Relaxed structures: P63/mmc WS2(0001) on P-3m1 SrZn2P2(0001)

7 cells of WS2(0001) on 4 of SrZn2P2(0001), with [1-540] along [11-20]; the film is strained by −2.9% and −2.9% in the plane and +2.0% along its normal. The learned potential PET-MAD placed the film on the substrate, for up to three pairs of terminations. DFT then relaxed up to 6 Å on each side of the interface, with the rest of the substrate held and the rest of the film rigid, and the same atoms of each slab alone.

The interface (32 P, 56 S, 16 Sr, 28 W and 32 Zn atoms), relaxed in r2SCAN+rVV10:
164
Lattice="8.1361 0 0 -4.0681 7.0461 0 0 0 64" pbc="T T F"
Zn 2.032 1.176 6.552
Zn 6.1 1.176 6.552
Zn -0.002 4.699 6.552
Zn 4.066 4.699 6.552
P -0.003 2.349 6.899
P 4.065 2.349 6.899
P -2.037 5.872 6.899
P 2.031 5.872 6.899
Sr 4.066 0.001 8.965
Sr 8.134 0.001 8.965
Sr 2.032 3.524 8.965
Sr 6.1 3.524 8.965
P 2.033 1.174 10.9
P 6.101 1.174 10.9
P -0.001 4.697 10.9
P 4.067 4.697 10.9
Zn 0 2.349 11.564
Zn 4.068 2.349 11.564
Zn -2.034 5.872 11.564
Zn 2.034 5.872 11.564
Zn 2.034 1.174 13.407
Zn 6.102 1.174 13.407
Zn 0 4.697 13.407
Zn 4.068 4.697 13.407
P 0 2.349 14.074
P 4.068 2.349 14.074
P -2.034 5.872 14.074
P 2.034 5.872 14.074
Sr 0 0 16.025
Sr 4.068 0 16.025
Sr -2.034 3.523 16.025
Sr 2.034 3.523 16.025
P 2.034 1.174 17.976
P 6.102 1.174 17.976
P 0 4.697 17.976
P 4.068 4.697 17.976
Zn 0 2.349 18.643
Zn 4.068 2.349 18.643
Zn -2.034 5.872 18.643
Zn 2.034 5.872 18.643
Zn 2.034 1.174 20.486
Zn 6.102 1.174 20.486
Zn 0 4.697 20.486
Zn 4.068 4.697 20.486
P 0 2.349 21.153
P 4.068 2.349 21.153
P -2.034 5.872 21.153
P 2.034 5.872 21.153
Sr 0 0 23.104
Sr 4.068 0 23.104
Sr -2.034 3.523 23.104
Sr 2.034 3.523 23.104
P 2.034 1.174 25.055
P 6.102 1.174 25.055
P 0 4.697 25.055
P 4.068 4.697 25.055
Zn 0 2.349 25.722
Zn 4.068 2.349 25.722
Zn -2.034 5.872 25.722
Zn 2.034 5.872 25.722
Zn 2.034 1.174 27.565
Zn 6.102 1.174 27.565
Zn 0 4.697 27.565
Zn 4.068 4.697 27.565
P 0.004 2.347 28.222
P 4.071 2.347 28.225
P -2.032 5.869 28.222
P 2.037 5.871 28.223
Sr 0.002 0.001 30.171
Sr -2.027 3.521 30.167
Sr 2.031 3.529 30.168
Sr -0.006 7.042 30.168
P 2.023 1.188 32.181
P 6.092 1.169 32.187
P -0.008 4.699 32.202
P 4.077 4.699 32.191
Zn -0.013 2.339 32.634
Zn 4.063 2.35 32.575
Zn -2.034 5.89 32.63
Zn 2.044 5.866 32.607
S 4.786 0.664 35.52
S -0.423 1.689 35.506
S 2.478 2.695 35.516
S 5.388 3.683 35.516
S 0.152 4.696 35.549
S 3.038 5.707 35.513
S -2.171 6.69 35.508
W 6.539 0.34 37.107
W 1.316 1.339 37.103
W 4.217 2.347 37.115
W -1.011 3.355 37.124
W 1.891 4.363 37.128
W 4.793 5.363 37.107
W -0.434 6.37 37.127
S 4.802 0.672 38.714
S -0.425 1.672 38.706
S 2.474 2.677 38.712
S 5.376 3.691 38.712
S 0.149 4.695 38.73
S 3.056 5.712 38.71
S -2.184 6.707 38.707
S 6.542 0.338 41.848
S 1.312 1.345 41.848
S 4.217 2.351 41.848
S -1.013 3.358 41.848
S 1.893 4.364 41.848
S 4.799 5.371 41.848
S -0.432 6.378 41.848
W 4.798 0.674 43.44
W -0.433 1.681 43.44
W 2.473 2.687 43.44
W 5.379 3.694 43.44
W 0.149 4.7 43.44
W 3.054 5.707 43.44
W -2.176 6.713 43.44
S 6.542 0.339 45.033
S 1.311 1.345 45.033
S 4.217 2.352 45.033
S -1.013 3.358 45.033
S 1.893 4.365 45.033
S 4.798 5.372 45.033
S -0.432 6.378 45.033
S 4.79 0.684 48.17
S -0.44 1.691 48.17
S 2.465 2.698 48.17
S 5.371 3.704 48.17
S 0.141 4.711 48.17
S 3.047 5.717 48.17
S -2.184 6.724 48.17
W 6.534 0.349 49.762
W 1.304 1.355 49.762
W 4.209 2.362 49.762
W -1.021 3.369 49.762
W 1.885 4.375 49.762
W 4.79 5.382 49.762
W -0.44 6.388 49.762
S 4.791 0.684 51.355
S -0.44 1.691 51.355
S 2.466 2.697 51.355
S 5.372 3.704 51.355
S 0.141 4.71 51.355
S 3.047 5.717 51.355
S -2.183 6.724 51.355
S 6.528 0.341 54.419
S 1.298 1.348 54.419
S 4.204 2.354 54.419
S -1.027 3.361 54.419
S 1.879 4.367 54.419
S 4.785 5.374 54.419
S -0.446 6.38 54.419
W 4.783 0.676 56.012
W -0.447 1.683 56.012
W 2.459 2.689 56.012
W 5.364 3.696 56.012
W 0.134 4.702 56.012
W 3.04 5.709 56.012
W -2.191 6.716 56.012
S 6.529 0.341 57.606
S 1.299 1.348 57.606
S 4.205 2.354 57.606
S -1.026 3.361 57.606
S 1.88 4.367 57.606
S 4.786 5.374 57.606
S -0.445 6.38 57.606

The strained slab of P63/mmc WS2(0001) alone (56 S and 28 W atoms), relaxed in r2SCAN+rVV10:
84
Lattice="8.1361 0 0 -4.0681 7.0461 0 0 0 35.84" pbc="T T F"
S 4.808 0.664 6.915
S -0.423 1.67 6.915
S 2.483 2.677 6.915
S 5.389 3.683 6.915
S 0.158 4.69 6.915
S 3.064 5.697 6.915
S -2.166 6.703 6.915
W 6.55 0.328 8.509
W 1.319 1.334 8.509
W 4.225 2.341 8.509
W -1.005 3.347 8.509
W 1.9 4.354 8.509
W 4.806 5.361 8.509
W -0.424 6.367 8.509
S 4.805 0.664 10.103
S -0.425 1.671 10.103
S 2.481 2.677 10.103
S 5.386 3.684 10.103
S 0.156 4.691 10.103
S 3.062 5.697 10.103
S -2.168 6.704 10.103
S 6.547 0.328 13.168
S 1.317 1.334 13.168
S 4.223 2.341 13.168
S -1.008 3.347 13.168
S 1.898 4.354 13.168
S 4.804 5.36 13.168
S -0.427 6.367 13.168
W 4.803 0.663 14.76
W -0.427 1.67 14.76
W 2.479 2.677 14.76
W 5.384 3.683 14.76
W 0.154 4.69 14.76
W 3.06 5.696 14.76
W -2.171 6.703 14.76
S 6.547 0.328 16.353
S 1.317 1.335 16.353
S 4.223 2.341 16.353
S -1.008 3.348 16.353
S 1.898 4.354 16.353
S 4.804 5.361 16.353
S -0.427 6.368 16.353
S 4.795 0.674 19.49
S -0.435 1.68 19.49
S 2.471 2.687 19.49
S 5.377 3.694 19.49
S 0.146 4.7 19.49
S 3.052 5.707 19.49
S -2.179 6.713 19.49
W 6.539 0.338 21.082
W 1.309 1.345 21.082
W 4.215 2.351 21.082
W -1.016 3.358 21.082
W 1.89 4.365 21.082
W 4.796 5.371 21.082
W -0.435 6.378 21.082
S 4.796 0.674 22.675
S -0.434 1.68 22.675
S 2.471 2.687 22.675
S 5.377 3.693 22.675
S 0.147 4.7 22.675
S 3.053 5.706 22.675
S -2.178 6.713 22.675
S 6.533 0.33 25.739
S 1.303 1.337 25.739
S 4.209 2.344 25.739
S -1.022 3.35 25.739
S 1.884 4.357 25.739
S 4.79 5.363 25.739
S -0.44 6.37 25.739
W 4.789 0.665 27.332
W -0.442 1.672 27.332
W 2.464 2.679 27.332
W 5.37 3.685 27.332
W 0.139 4.692 27.332
W 3.045 5.698 27.332
W -2.185 6.705 27.332
S 6.535 0.33 28.925
S 1.304 1.337 28.925
S 4.21 2.344 28.925
S -1.02 3.35 28.925
S 1.885 4.357 28.925
S 4.791 5.363 28.925
S -0.439 6.37 28.925
